Relaxed structures: amorphous Ga57Ge23W20 oxide

A learned potential made each cell by melting and quenching, and DFT then relaxed it at 0 K.

A cell of the glass, with its volume free (Ga20Ge8O67W7), relaxed in r2SCAN+rVV10:
102
Lattice="11.2805 0 0 0 11.2805 0 0 0 11.2805" pbc="T T T"
O 8.625 5.993 0.099
O 3.601 2.681 0.329
O 1.915 8.153 0.382
Ga 7.412 7.283 0.643
Ge 0.166 8.323 0.561
Ga 2.224 1.477 0.737
O 11.017 4.336 0.928
O 7.61 9.057 0.896
O 4.327 5.782 1.04
Ga 3.193 9.353 0.993
Ga 3.034 4.371 1.085
Ge 9.935 5.648 1.143
O 2.565 11.065 1.392
O 0.151 9.832 1.611
O 10.638 7.214 1.687
O 9.179 2.148 2.02
O 0.778 1.424 2.067
Ga 10.839 2.891 2.055
O 6.694 6.61 2.225
O 4.221 8.531 2.235
O 2.288 3.938 2.592
Ga 4.892 6.811 2.686
W 0.868 10.979 2.82
O 9.264 5.496 2.87
O 1.927 9.352 3.325
Ge 8.199 2.06 3.449
Ga 7.359 5.322 3.444
O 7.101 0.712 3.506
O 5.28 5.102 3.674
O 0.739 6.432 3.737
O 7.381 3.547 3.836
O 11.175 3.598 3.762
Ge 10.303 6.677 3.826
O 10.69 11.075 3.791
O 9.271 8.111 3.866
O 4.711 2.381 3.996
Ga 1.399 4.733 3.993
O 4.499 10.553 4.047
O 2.002 0.496 4.197
W 3.5 9.064 4.239
O 4.02 7.325 4.327
Ga 5.538 0.741 4.373
O 6.354 8.726 4.543
O 9.289 1.773 4.862
W 4.566 3.942 4.914
O 3.011 4.792 5.025
O 7.532 6.292 5.009
W 7.913 8.377 5.177
Ga 10.495 3.208 5.425
O 8.539 10.053 5.505
Ga 9.771 0.103 5.567
O 10.018 6.219 5.567
Ge 1.369 0.733 5.796
O 2.808 9.235 5.867
O 0.656 4.598 5.983
O 0.265 10.622 6.078
O 0.38 2.034 6.245
O 3.465 2.543 6.185
O 5.415 0.788 6.274
O 0.837 7.632 6.337
O 5.558 4.121 6.402
O 9.173 3.876 6.567
Ga 8.428 5.637 6.551
O 7.902 7.848 6.927
O 2.53 0.273 7.015
W 0.28 6.064 6.963
Ga 1.153 9.321 7.081
W 4.064 1.335 7.335
O 9.439 0.717 7.361
Ga 9.083 2.574 7.979
O 7.183 5.618 7.987
O 10.074 6.314 8.04
O 10.674 9.263 8.094
O 5.411 8.372 8.231
Ga 6.243 3.982 8.261
O 1.481 5.887 8.287
O 2.308 9.038 8.533
O 4.352 10.915 8.493
O 4.847 2.405 8.607
Ga 6.983 7.375 8.599
Ge 10.122 10.915 8.63
O 2.376 2.35 8.725
O 7.475 2.767 8.682
O 10.664 3.025 8.795
O 0.435 0.292 8.962
W 4.046 9.236 9.032
Ge 0.7 2.019 9.268
Ga 10.121 7.813 9.258
O 8.327 8.211 9.534
O 4.953 4.627 9.612
Ga 3.531 3.326 9.802
O 3.57 7.178 9.767
O 8.831 11.126 9.779
Ga 1.832 6.485 10.032
O 0.094 6.936 10.437
O 6.218 6.957 10.469
O 2.518 4.852 10.639
Ge 4.709 6.101 10.58
O 10.363 9.153 10.727
O 4.287 9.562 10.772
Ga 8.54 9.683 10.816
O 0.887 2.113 10.99

A cell of the glass, with its volume free (Ga20Ge8O67W7), relaxed in r2SCAN+rVV10:
102
Lattice="11.0786 0 0 0 11.0786 0 0 0 11.0786" pbc="T T T"
O 9.151 11.038 0.017
O 1.071 6.577 0.069
O 4.684 4.045 0.303
Ga 5.803 5.586 0.486
O 10.083 2.068 0.932
O 4.335 6.758 0.881
O 4.949 1.433 1.003
O 7.474 6.227 0.982
W 0.255 5.266 1.07
O 8.482 8.601 1.121
O 2.28 8.637 1.152
O 0.766 10.988 1.169
O 7.113 0.227 1.527
O 5.029 9.486 1.456
W 8.831 0.989 1.659
O 10.16 6.642 1.749
O 1.913 4.874 1.761
Ga 4.745 3.054 1.878
W 5.385 0.049 2.116
W 1.916 10.058 2.175
O 5.955 4.403 2.33
O 3.268 0.125 2.373
O 10.536 4.208 2.358
W 8.432 6.922 2.353
Ga 4.582 7.864 2.351
O 8.168 2.37 2.682
O 9.569 10.934 2.777
O 6.162 7.054 3.013
O 3.61 3.043 3.339
O 8.401 5.438 3.379
O 3.36 8.76 3.436
Ga 2.592 4.639 3.458
Ga 9.33 3.569 3.583
O 6.337 9.856 3.637
O 5.264 0.999 3.664
Ge 5.639 5.483 3.689
O 3.921 5.906 3.743
O 8.532 8.195 3.703
O 0.895 10.171 3.683
Ga 10.506 0.065 4.407
O 10.313 1.934 4.385
Ga 3.817 1.598 4.679
O 1.266 4.568 4.683
W 7.379 9.258 4.927
Ge 3.05 8.982 5.141
O 6.11 4.773 5.224
O 2.075 1.941 5.348
O 1.454 8.286 5.33
O 8.982 10.232 5.291
O 9.085 3.889 5.42
O 3.195 10.758 5.392
O 6.815 7.586 5.454
Ge 1.619 3.544 6.044
O 4.766 2.141 6.203
Ga 10.034 2.396 6.157
Ga 7.725 4.77 6.222
O 0.001 0.196 6.278
O 3.952 8.164 6.359
O 6.611 9.998 6.397
Ga 1.822 0.35 6.501
Ga 5.527 7.396 6.735
Ga 4.988 3.918 6.91
O 2.978 4.281 6.883
Ge 0.877 8.18 6.99
O 0.313 3.159 7.122
O 10.31 8.57 7.121
Ga 9.625 10.295 7.132
O 8.888 1.377 7.168
O 6.892 3.473 7.313
O 4.85 5.793 7.348
O 8.001 6.063 7.429
O 1.837 9.669 7.603
O 1.397 6.694 7.685
Ga 3.036 5.979 7.825
O 2.669 1.257 7.888
Ga 4.599 1.265 7.877
Ge 7.664 2.137 8.192
O 6.266 8.054 8.283
O 6.398 0.949 8.434
Ga 6.538 10.033 8.401
O 4.533 10.463 8.424
O 8.47 10.063 8.517
O 4.61 3.06 8.686
Ge 7.234 6.635 8.876
Ge 3.033 9.676 8.951
O 3.311 8.052 9.427
Ga 1.914 1.414 9.533
O 0.067 1.295 9.568
O 8.41 2.777 9.626
O 3.11 5.445 9.63
O 6.238 5.559 9.775
O 8.516 7.421 9.785
Ge 3.686 3.824 9.968
O 10.473 9.168 10.07
O 2.14 10.706 10.095
Ga 10.095 2.687 10.257
O 6.87 9.669 10.277
W 8.598 9.137 10.476
O 2.431 2.778 10.552
Ga 11.073 10.778 10.58
O 10.824 4.324 10.687
Ga 2.809 7.079 10.905

A cell of the glass, with its volume free (Ga20Ge8O67W7), relaxed in r2SCAN+rVV10:
102
Lattice="10.8813 0 0 0 10.8813 0 0 0 10.8813" pbc="T T T"
O 3.951 8.733 0.261
Ga 8.989 5.181 0.437
Ge 6.015 5.988 0.403
O 6.74 10.512 0.593
O 2.036 10.662 0.787
O 0.287 2.284 0.938
O 6.601 2.854 0.923
Ga 1.939 3.124 0.922
O 3.574 2.345 1.047
O 10.788 5.385 1.006
W 2.366 9.002 1.038
O 8.577 0.911 1.403
O 7.506 5.44 1.499
O 1.47 7.204 1.538
Ga 6.521 1.093 1.706
O 5.074 5.732 1.904
O 8.863 8.038 2.098
Ga 9.856 2.009 2.15
O 4.752 0.146 2.268
Ge 7.266 3.726 2.366
O 1.956 4.32 2.362
O 9.008 3.592 2.495
Ge 0.851 5.795 2.506
Ge 3.586 1.479 2.551
O 2.811 9.116 2.82
O 1.89 1.248 2.908
O 5.643 7.948 3.105
O 6.634 2.069 3.307
O 10.29 6.279 3.636
Ga 4.857 9.542 3.568
O 6.557 4.618 3.713
W 5.47 6.138 3.705
W 9.352 8.567 3.665
O 10.306 1.252 3.765
O 4.042 2.512 3.944
O 0.263 8.829 3.919
O 8.646 10.21 3.876
Ga 2.753 3.979 4.121
O 1.533 5.637 4.264
O 3.978 5.435 4.405
Ge 1.064 1.196 4.505
O 5.609 0.043 4.636
Ga 1.989 9.079 4.605
O 3.857 8.675 4.922
O 1.449 2.872 5.127
W 6.015 1.738 5.211
O 6.349 6.529 5.236
O 8.607 7.847 5.162
O 1.942 10.78 5.228
Ga 9.087 0.548 5.278
W 10.838 5.667 5.399
O 7.785 1.847 5.517
O 9.781 4.231 5.555
O 5.308 3.239 6.011
O 10.634 1.105 6.166
O 2.06 8.09 6.325
Ga 10.821 2.89 6.433
O 10.461 7.032 6.55
O 1.194 5.061 6.579
Ge 3.861 8.526 6.691
O 8.366 10.212 6.661
O 5.68 8.63 6.799
Ga 6.629 6.989 6.942
Ga 9.207 8.554 6.89
O 5.799 0.927 6.965
O 3.587 10.212 7.212
Ga 6.621 10.228 7.379
Ga 4.539 3.495 7.632
O 5.593 5.726 7.738
Ga 1.013 7.627 7.744
O 3.191 2.153 7.779
O 7.81 3.535 7.89
O 8.094 7.48 7.921
O 10.692 9.026 8.011
O 3.268 4.8 8.103
O 0.071 3.3 8.175
O 3.571 7.701 8.289
W 3.252 0.509 8.497
Ga 1.447 4.559 8.516
Ge 4.247 6.141 8.755
O 1.622 0.112 9.04
O 1.079 6.352 9.077
O 6.732 9.513 9.061
O 5.411 3.086 9.162
W 7.214 3.248 9.465
O 7.533 1.395 9.598
Ga 10.857 10.067 9.559
O 4.433 0.136 9.757
Ga 8.024 8.022 9.767
O 10.044 0.83 9.852
Ga 10.657 2.626 9.99
O 6.969 5.067 10.032
O 1.491 3.626 10.111
O 9.33 6.761 10.319
O 9.089 9.508 10.28
O 9.061 3.578 10.366
O 4.389 5.932 10.442
Ga 5.561 9.483 10.497
Ge 8.388 0.238 10.641
O 0.914 8.696 10.556
Ga 0.266 6.912 10.732
O 6.487 7.671 10.802

A cell of the glass, with its volume free (Ga20Ge8O67W7), relaxed in r2SCAN+rVV10:
102
Lattice="11.1241 0 0 0 11.1241 0 0 0 11.1241" pbc="T T T"
O 1.479 0.429 0.045
O 7.959 5.938 0.094
Ga 1.641 9.65 0.145
O 9.28 0.146 0.295
Ga 0.224 4.684 0.262
Ga 5.68 9.629 0.819
O 4.707 2.907 0.855
Ga 8.445 9.771 0.921
O 1.653 3.508 0.952
O 2.16 7.981 0.971
Ge 9.67 1.905 1.12
Ga 3.392 4.255 1.138
W 6.395 2.593 1.33
O 4.934 8.092 1.312
O 9.782 3.721 1.391
Ga 1.559 1.688 1.465
O 10.986 6.044 1.461
O 9.307 8.328 1.529
Ga 8.53 5.136 1.59
Ga 0.15 7.959 1.563
O 0.599 9.793 1.785
O 6.875 4.153 1.969
O 8.12 1.701 2.079
Ge 3.476 7.553 2.059
O 6.992 10.167 2.06
O 3.62 5.752 2.229
O 10.988 1.41 2.261
O 2.733 0.833 2.499
O 5.803 1.46 2.763
O 3.634 3.431 3.139
Ga 10.992 10.811 3.078
O 8.793 6.045 3.158
Ga 7.433 0.348 3.304
Ga 10.75 5.813 3.346
Ga 9.069 7.937 3.312
Ga 4.039 1.581 3.431
O 10.916 7.68 3.516
O 1.486 5.59 3.635
O 3.031 8.244 3.593
O 9.251 10.44 3.553
W 2.933 4.79 4.223
O 10.46 4.236 4.32
O 0.843 10.809 4.645
O 5.711 8.193 4.651
O 8.406 8.385 4.941
O 7.234 0.252 5.099
O 3.921 5.959 5.119
Ga 3.975 7.898 5.088
O 4.258 1.075 5.169
O 9.904 1.606 5.281
O 2.128 3.759 5.415
Ga 8.609 10.241 5.442
W 9.779 3.299 5.676
O 5.38 3.475 5.726
Ge 6.938 7.748 5.762
O 8.1 3.677 5.967
O 7.139 6.146 6.268
W 0.604 11.026 6.402
O 1.123 1.584 6.633
O 10.048 10.332 6.588
W 4.877 1.939 6.662
O 3.805 8.27 6.836
Ga 6.502 4.556 6.916
O 7.218 9.025 7.003
O 1.967 10.073 7.025
Ga 1.679 3.329 7.218
O 10.78 3.753 7.179
O 3.447 2.615 7.383
O 6.264 2.752 7.81
O 2.247 5.031 7.797
O 5.106 0.494 7.873
O 5.022 5.257 8.047
O 1.081 7.856 8.069
Ge 2.654 8.633 8.078
O 9.067 1.893 8.578
O 7.801 4.601 8.585
O 0.263 0.152 8.724
W 3.524 5.563 8.934
W 7.154 8.962 8.907
O 1.171 2.799 9.034
Ga 10.433 3.132 9.039
O 9.788 6.991 8.972
O 7.28 7.19 9.015
O 5.406 9.406 9.01
O 8.545 10.147 8.96
Ga 7.534 2.813 9.058
O 3.457 7.321 9.21
O 3.258 1.238 9.438
Ge 4.358 10.949 9.414
Ge 1.543 1.12 9.522
Ge 0.322 7.199 9.504
O 2.838 9.787 9.514
Ga 9.697 0.363 9.575
Ge 8.582 5.852 9.6
O 9.987 4.594 10.011
O 1.218 5.831 10.175
O 3.75 4.754 10.508
O 10.553 2.031 10.677
O 0.193 8.558 10.666
O 7.222 2.4 10.831
O 7.165 9.146 10.854
O 4.979 11.073 11.069

A cell of the glass, with its volume free (Ga20Ge8O67W7), relaxed in r2SCAN+rVV10:
102
Lattice="11.2131 0 0 0 11.2131 0 0 0 11.2131" pbc="T T T"
O 8.977 6.294 0.013
W 4.536 7.398 0.171
W 1.369 3.958 0.351
Ga 6.724 10.07 0.423
O 9.715 1.886 0.479
O 5.097 9.118 0.471
O 1.028 2.117 0.623
O 1.382 5.825 0.565
O 2.981 11.093 0.593
Ge 1.664 9.908 0.822
Ge 6.368 1.594 1.397
O 4.114 6.309 1.437
O 2.316 8.418 1.444
O 7.569 8.616 1.399
Ge 9.726 5.949 1.515
O 7.448 2.882 1.626
O 10.262 4.309 1.736
O 0.324 10.461 1.707
O 4.75 2.014 1.852
Ge 1.388 6.987 1.895
O 10.864 7.247 1.964
O 6.679 11.136 2.091
Ga 3.638 0.661 2.181
Ga 9.223 2.727 2.201
O 2.005 3.918 2.152
O 9.121 0.83 2.76
O 8.495 6.372 2.807
Ga 10.87 0.357 2.947
O 5.765 7.599 3.012
W 7.561 7.933 3.038
O 3.956 10.356 3.24
O 11.114 2.192 3.28
Ge 1.556 2.726 3.33
O 2.397 1.228 3.401
O 2.063 6.691 3.45
Ga 7.809 11.133 3.62
O 8.407 9.362 3.784
O 8.683 3.361 4.032
O 10.682 5.315 4.344
Ga 1.297 5.625 4.629
O 10.855 10.671 4.574
O 1.832 3.806 4.742
Ga 5.313 6.935 4.71
W 3.569 9.912 4.947
O 6.949 0.549 5.029
O 7.078 7.609 5.077
O 4.593 5.389 5.18
O 4.01 8.21 5.237
W 9.417 4.419 5.255
O 1.932 10.139 5.494
O 8.383 5.645 6.013
O 4.603 10.819 6.091
W 11.129 0.212 6.184
O 1.132 1.533 6.15
O 10.366 7.534 6.215
Ga 8.506 7.663 6.336
O 1.545 5.909 6.414
O 9.532 0.931 6.458
Ga 7.626 1.188 6.538
Ga 1.748 3.303 6.497
O 10.464 3.678 6.52
O 7.697 3.024 6.767
Ga 4.346 5.097 6.935
O 8.451 9.429 7.066
O 3.52 3.477 7.294
Ge 0.349 6.882 7.271
O 0.151 10.401 7.607
O 6.093 5.193 7.738
Ga 5.287 10.321 7.738
O 4.172 6.833 7.79
O 6.503 0.512 7.958
O 1.206 3.576 8.181
Ge 7.306 3.96 8.197
O 1.245 8.124 8.162
O 6.134 8.801 8.258
O 7.904 7.147 8.364
Ga 10.584 3.923 8.477
Ga 5.962 6.925 8.513
Ga 3.039 8.107 8.538
O 10.904 5.877 8.567
O 3.65 9.906 8.618
Ge 8.073 9.009 8.728
O 8.796 4.623 8.841
O 10.094 2.116 8.912
Ga 2.729 2.731 8.969
Ga 0.026 9.469 9.21
O 4.039 1.354 9.253
O 9.799 8.362 9.311
Ga 5.885 1.493 9.426
O 1.517 1.252 9.483
O 6.491 3.157 9.488
Ga 9.324 6.425 9.466
Ga 2.85 11.184 9.808
O 7.729 9.964 10.113
O 3.147 7.423 10.249
O 10.569 10.987 10.222
O 1.56 9.689 10.275
W 10.889 1.514 10.415
O 11.197 3.852 10.397
O 5.832 6.651 10.368
O 2.814 3.813 10.511
O 6.217 0.7 11.043

A cell of the glass, with its volume free (Ga20Ge8O67W7), relaxed in r2SCAN+rVV10:
102
Lattice="11.745 0 0 0 11.745 0 0 0 11.745" pbc="T T T"
Ge 2.312 2.858 0.043
O 9.374 2.949 0.089
Ga 6.34 8.732 0.214
O 8.773 0.147 0.266
Ge 9.103 6.926 0.407
O 0.004 0.585 0.526
O 5.736 0.588 0.517
Ge 7.977 3.878 0.616
Ga 10.079 1.374 0.763
O 5.259 5.517 0.812
O 4.603 8.842 0.999
Ga 5.008 3.652 1.101
O 7.504 7.437 1.065
Ga 3.98 7.027 1.243
O 10.889 9.622 1.204
W 0.762 10.874 1.244
O 7.149 10.152 1.259
O 6.699 2.885 1.445
O 1.72 2.62 1.646
O 2.537 11.112 1.626
O 2.545 6.132 1.909
O 10.14 6.882 1.87
O 8.084 4.998 2
Ga 4.039 10.208 2.142
Ga 6.617 6.167 2.17
Ga 5.754 1.351 2.328
O 10.073 1.604 2.559
O 4.462 2.629 2.627
Ga 11.045 8.478 2.636
O 5.122 7.005 2.835
O 1.135 8.521 2.756
O 5.23 11.342 2.905
Ga 7.031 10.667 3.039
O 0.147 10.99 2.982
O 7.324 0.846 3.205
Ga 2.642 2.562 3.262
Ga 9.292 6.342 3.452
O 0.338 5.671 3.615
Ge 2.133 5.745 3.551
Ge 9.037 0.862 3.69
O 3.781 9.201 3.75
O 8.935 10.822 3.795
O 7.494 6.557 3.85
O 2.643 4.204 4.127
O 9.9 8.101 4.083
O 2.343 1.083 4.24
Ge 2.093 8.686 4.236
Ga 5.298 8.173 4.269
O 6.889 9.273 4.31
O 9.764 4.916 4.523
Ga 1.087 11.594 4.487
O 2.494 7.05 4.731
Ga 8.751 9.305 4.932
Ge 11.51 4.811 5.026
O 9.096 1.961 5.066
O 0.079 3.07 5.068
O 1.522 9.952 5.256
O 11.292 0.496 5.384
Ga 8.619 3.727 5.5
Ge 6.889 6.14 5.506
O 6.957 4.389 5.607
O 5.426 7.038 5.695
W 10.929 2.003 6.338
O 8.241 6.869 6.341
O 0.303 5.556 6.46
O 9.303 9.967 6.545
O 9.925 3.547 6.788
O 9.517 1.065 7.399
O 10.67 7.952 7.624
O 0.333 1.946 7.709
Ga 11.413 6.281 7.965
Ga 8.29 6.634 8.145
W 9.659 9.36 8.259
O 6.812 5.706 8.713
O 9.778 5.738 8.698
O 8.235 8.378 8.745
O 1.215 6.428 9.033
O 8.857 10.971 9.012
W 8.988 1.125 9.111
O 8.697 2.941 9.157
Ga 0.305 2.333 9.549
O 11.007 9.721 9.464
O 11.471 4.017 9.782
O 4.278 5.176 9.762
Ga 9.712 4.315 9.924
O 7.243 0.916 9.951
O 10.544 1.194 10.011
W 5.859 5.596 10.264
O 1.729 1.86 10.499
O 6.545 10.031 10.596
O 5.88 7.33 10.745
W 1.6 6.241 10.784
O 6.754 4.126 11.01
O 9.524 8.149 11.053
Ga 11.216 8.916 11.144
O 3.041 7.158 11.244
O 8.929 5.366 11.327
O 1.76 4.572 11.402
W 7.082 11.536 11.429
O 4.018 2.941 11.547
O 0.221 7.099 11.513
O 1.091 9.813 11.529
